Fr2AgSbBr2Cl4 (I4/mmm)

Fr2AgSbBr2Cl4 was derived from Fr2AgBiCl6 (Fm-3m; itself a constructed crystal) by replacing 33.3% of the Cl by Br in an ordered pattern, then replacing Bi by Sb.

Method
The geometry is from r2SCAN (our DFT code, 500 eV cutoff) under symmetry constraints. Single-point runs followed with the hybrid HSE06 (our DFT code). Values from PBEsol (our DFT code) follow a separate relaxation.

Computing times, on virtual CPUs of a shared AMD EPYC server
Method | k-points | One run
r2SCAN (our DFT code) | 4×4×4 | 67 s on 1 CPU
PBEsol (our DFT code) | 4×4×4 | 39 s on 1 CPU
r2SCAN+D4 (our DFT code) | 4×4×4 | 33 s on 1 CPU
TM (VASP) | 4×4×4 | not given
HSE06 (our DFT code) | 2×2×2 | 49 s on 1 CPU
HISS (our DFT code) | 2×2×2 | 67 s on 1 CPU
One run is the wall time to compute the 10-atom cell from scratch, at fixed geometry with those k-points, plus any analysis of its bands, orbitals and charges, which differs between methods.

Spin-orbit coupling is left out of the properties listed below, though the crystal holds Sb. The formation energy's elemental references include the Br2 molecule.

Properties
Property | Method and value
Band gap (eV) | r2SCAN gives 1.38, HSE06 gives 1.90, PBEsol gives 0.87
Formation energy (eV/atom) | r2SCAN gives −1.444, PBEsol gives −1.276
Volume per atom (Å³) | r2SCAN gives 32.79, PBEsol gives 31.39
Mean static permittivity | r2SCAN gives 12.5, PBEsol gives 13.5
Bulk modulus (GPa) | PBEsol gives 29
Harmonic-mean electron mass (m_e) | r2SCAN gives 0.336, PBEsol gives 0.320

In r2SCAN the gap is indirect; the valence edge is mainly Br p, Cl p and Ag d; the conduction edge is mainly Sb p and Ag s.

Stability
At 0 K, r2SCAN finds no imaginary vibration at the zone centre.

Structure
{"space_group": "I4/mmm (No. 139)", "abc_angstrom": [7.652, 7.652, 11.2], "angles": [90, 90, 90], "sites": [["Br", "4e", 0, 0, 0.2488], ["Cl", "8h", 0.2541, 0.2541, 0], ["Ag", "2a", 0, 0, 0], ["Sb", "2b", 0, 0, 0.5], ["Fr", "4d", 0, 0.5, 0.25]]}

Ag has 2 Br at 2.79 and 4 Cl at 2.75 Å; Sb has 2 Br at 2.81 and 4 Cl at 2.66 Å.